Relaxed structures: F-43m InP(110) on I-42d CuAlSe2(101)

4 cells of InP(110) on 3 of CuAlSe2(101), with [1-11] along [1-3-1]; the film is strained by +4.9% and +0.5% in the plane and −2.1% along its normal. The learned potential PET-MAD placed the film on the substrate, for up to three pairs of terminations. DFT then relaxed up to 6 Å on each side of the interface, with the rest of the substrate held and the rest of the film rigid, and the same atoms of each slab alone.

The strained slab of F-43m InP(110) alone (44 In and 44 P atoms), relaxed in r2SCAN+rVV10:
88
Lattice="8.3629 6.1718 0 -8.3629 6.1718 0 0 0 34.56" pbc="T T F"
P -5.919 5.255 6.912
P -1.737 5.255 6.912
P 2.444 5.255 6.912
P 6.625 5.255 6.912
In 0.353 0.325 7.572
In -3.828 6.497 7.572
In 0.353 6.497 7.572
In 4.535 6.497 7.572
In -1.736 3.826 9.047
In 2.445 3.827 9.047
In -1.736 9.998 9.047
In 2.445 9.998 9.047
P 0.354 2.315 9.139
P -3.827 8.487 9.139
P 0.355 8.487 9.14
P 4.536 8.487 9.139
P -5.918 5.371 11.149
P -1.736 5.371 11.149
P 2.446 5.372 11.149
P 6.627 5.371 11.149
In 0.355 0.732 11.197
In -3.827 6.903 11.197
In 0.355 6.903 11.197
In 4.536 6.904 11.197
P 0.354 2.313 13.207
In -1.737 3.833 13.207
In 2.444 3.833 13.207
P -3.828 8.485 13.207
P 0.354 8.485 13.207
P 4.535 8.485 13.207
In -1.737 10.005 13.207
In 2.445 10.005 13.207
In 0.354 0.747 15.244
P -5.919 5.399 15.244
P -1.737 5.399 15.244
P 2.444 5.399 15.244
P 6.626 5.399 15.244
In -3.828 6.919 15.244
In 0.354 6.919 15.244
In 4.535 6.919 15.244
P 0.354 2.313 17.281
In -1.737 3.833 17.281
In 2.444 3.833 17.281
P -3.828 8.485 17.281
P 0.354 8.485 17.281
P 4.535 8.485 17.281
In -1.737 10.005 17.281
In 2.445 10.005 17.281
In 0.354 0.747 19.317
P -5.919 5.399 19.318
P -1.737 5.399 19.318
P 2.444 5.399 19.318
P 6.626 5.399 19.318
In -3.828 6.919 19.317
In 0.354 6.919 19.317
In 4.535 6.919 19.317
P 0.354 2.313 21.355
In -1.737 3.833 21.355
In 2.444 3.833 21.355
P -3.828 8.485 21.355
P 0.354 8.485 21.355
P 4.535 8.485 21.355
In -1.737 10.005 21.355
In 2.445 10.005 21.355
In 0.357 0.729 23.354
P -5.917 5.371 23.412
P -1.735 5.371 23.412
P 2.446 5.371 23.412
P 6.628 5.371 23.412
In -3.825 6.901 23.354
In 0.357 6.901 23.354
In 4.538 6.901 23.354
P 0.356 2.313 25.416
P -3.825 8.485 25.416
P 0.356 8.485 25.416
P 4.538 8.485 25.416
In -1.733 3.817 25.499
In 2.449 3.817 25.499
In -1.733 9.989 25.499
In 2.449 9.989 25.499
In 0.351 0.332 26.981
In -3.83 6.503 26.981
In 0.351 6.503 26.981
In 4.533 6.503 26.981
P -5.92 5.262 27.636
P -1.739 5.262 27.636
P 2.443 5.262 27.636
P 6.624 5.262 27.636

The interface (30 Al, 30 Cu, 44 In, 44 P and 60 Se atoms), relaxed in r2SCAN+rVV10:
208
Lattice="8.3629 6.1718 0 -8.3629 6.1718 0 0 0 60.48" pbc="T T F"
Se -1.771 1.655 7.218
Se -4.559 7.827 7.218
Se 1.016 7.827 7.218
Cu -0.116 0.36 8.003
Cu -2.904 6.532 8.003
Cu 2.671 6.532 8.003
Cu -0.342 2.908 8.556
Cu -3.129 9.079 8.556
Cu 2.446 9.079 8.556
Se -6.841 5.214 8.844
Se -1.266 5.214 8.844
Se 4.31 5.214 8.844
Al -5.476 7.189 9.296
Al 0.099 7.189 9.296
Al 5.674 7.189 9.296
Se 1.459 2.843 10.058
Se -1.329 9.015 10.058
Se 4.247 9.015 10.058
Al -2.781 4.758 10.65
Al 2.794 4.758 10.65
Al 0.006 10.93 10.65
Se -4.184 6.59 11.268
Se 1.391 6.591 11.268
Se 6.966 6.59 11.268
Cu 0 2.277 11.885
Cu -2.788 8.448 11.885
Cu 2.787 8.448 11.885
Se -1.405 4.128 12.515
Se 4.17 4.128 12.515
Se 1.382 10.3 12.515
Cu -5.575 5.986 13.136
Cu 0 5.986 13.136
Cu 5.575 5.986 13.136
Se 1.394 1.677 13.768
Se -1.394 7.849 13.768
Se 4.181 7.849 13.768
Al -2.788 3.53 14.38
Al 2.788 3.53 14.38
Al 0 9.701 14.38
Se -4.17 5.387 15.002
Se 1.405 5.387 15.002
Se 6.98 5.387 15.002
Al 0 1.073 15.624
Al -2.788 7.245 15.624
Al 2.788 7.245 15.624
Se -1.394 2.926 16.235
Se -4.181 9.098 16.235
Se 1.394 9.098 16.235
Cu -5.575 4.789 16.867
Cu 0 4.789 16.867
Cu 5.575 4.789 16.867
Se -6.981 6.646 17.489
Se -1.405 6.646 17.489
Se 4.17 6.646 17.489
Cu -2.788 2.333 18.111
Cu 2.788 2.333 18.111
Cu 0 8.504 18.111
Se -4.181 4.195 18.742
Se 1.394 4.195 18.742
Se -1.394 10.367 18.742
Al -2.788 6.048 19.354
Al 2.788 6.048 19.354
Al 0 12.22 19.354
Se -1.382 1.734 19.976
Se -4.17 7.906 19.976
Se 1.405 7.906 19.976
Al 0 3.592 20.598
Al -2.788 9.763 20.598
Al 2.788 9.763 20.598
Se -6.969 5.444 21.209
Se -1.394 5.444 21.209
Se 4.181 5.444 21.209
Cu -5.575 7.307 21.841
Cu 0 7.307 21.841
Cu 5.575 7.307 21.841
Se 1.382 2.993 22.463
Se -1.405 9.165 22.463
Se 4.17 9.165 22.463
Cu -2.788 4.851 23.085
Cu 2.788 4.851 23.085
Cu 0 11.023 23.085
Se -4.181 6.714 23.717
Se 1.394 6.714 23.717
Se 6.969 6.714 23.717
Al 0 2.394 24.328
Al -2.788 8.566 24.328
Al 2.788 8.566 24.328
Se -1.382 4.252 24.95
Se 4.193 4.252 24.95
Se 1.405 10.424 24.95
Al -5.575 6.11 25.572
Al 0 6.11 25.572
Al 5.575 6.11 25.572
Se 1.417 1.82 26.165
Se -1.414 7.95 26.216
Se 4.207 7.978 26.188
Cu -2.749 3.655 26.842
Cu -0.011 9.809 26.797
Cu 2.953 3.566 26.932
Se 1.452 5.451 27.354
Se 6.913 5.466 27.43
Se -4.119 5.564 27.391
Cu -0.151 1.254 27.884
Cu 2.793 7.319 28.02
Cu -2.789 7.444 28.167
Se 1.48 9.249 28.595
Se -1.391 3.137 28.77
Se -4.237 9.18 28.98
Al -5.598 5.024 29.17
Al 0.085 5.016 29.251
Al 5.606 4.875 29.356
Se -7.112 6.75 29.692
Se 4.225 6.794 29.893
Se -1.21 6.865 29.946
Al -2.838 2.605 30.618
Al 0.277 8.702 30.572
Al 2.355 2.44 30.68
Se -4.382 4.381 31.102
Se 1.391 4.553 31.15
Se -1.242 10.534 31.151
In 3.604 6.564 32.598
P 1.432 8.004 32.585
In 8.024 6.375 32.749
P -2.704 7.934 32.684
P 1.881 1.506 32.841
P 5.922 7.874 32.754
In -0.636 6.522 32.983
In -4.423 6.224 33.165
P 3.704 4.886 34.607
In 1.704 3.262 34.7
In -2.61 9.439 34.697
In 1.537 9.431 34.743
In -2.483 3.203 34.829
P -0.435 4.732 34.776
P -0.499 10.969 34.782
P -4.636 4.573 35.002
P 1.64 1.713 36.787
In -0.486 6.333 36.814
In 3.698 6.325 36.765
In 7.93 6.334 36.823
P 1.601 7.844 36.781
P 5.824 7.805 36.84
P -2.565 7.888 36.791
In -4.642 6.359 36.861
In -2.559 3.239 38.844
In 1.623 3.239 38.844
P -4.65 4.759 38.845
P -0.468 4.759 38.845
P 3.713 4.759 38.845
In -2.559 9.411 38.844
In 1.623 9.411 38.844
P -0.468 10.931 38.845
P 1.623 1.673 40.882
In -4.65 6.325 40.881
In -0.468 6.325 40.881
In 3.713 6.325 40.881
In 7.895 6.325 40.881
P -2.559 7.845 40.882
P 1.623 7.845 40.882
P 5.804 7.845 40.882
In -2.559 3.239 42.918
In 1.623 3.239 42.918
P -4.65 4.759 42.918
P -0.468 4.759 42.918
P 3.713 4.759 42.918
In -2.559 9.411 42.918
In 1.623 9.411 42.918
P -0.468 10.931 42.918
P 1.623 1.673 44.955
In -4.65 6.325 44.955
In -0.468 6.325 44.955
In 3.713 6.325 44.955
In 7.895 6.325 44.955
P -2.559 7.845 44.955
P 1.623 7.845 44.955
P 5.804 7.845 44.955
In -2.559 3.239 46.992
In 1.623 3.239 46.992
P -4.65 4.759 46.992
P -0.468 4.759 46.992
P 3.713 4.759 46.992
In -2.559 9.411 46.992
In 1.623 9.411 46.992
P -0.468 10.931 46.992
In -4.647 6.343 48.992
In -0.465 6.343 48.992
In 3.716 6.343 48.992
In 7.898 6.343 48.992
P 1.624 1.701 49.05
P -2.557 7.873 49.05
P 1.624 7.873 49.05
P 5.806 7.873 49.05
In -2.555 3.256 51.136
In 1.627 3.256 51.136
P -4.647 4.759 51.054
P -0.465 4.759 51.054
P 3.716 4.759 51.054
In -2.555 9.428 51.136
In 1.627 9.428 51.136
P -0.465 10.931 51.054
In -0.47 0.569 52.619
In -4.652 6.741 52.619
In -0.47 6.741 52.619
In 3.711 6.741 52.619
P 1.621 1.81 53.273
P -2.561 7.982 53.273
P 1.621 7.982 53.273
P 5.802 7.982 53.273
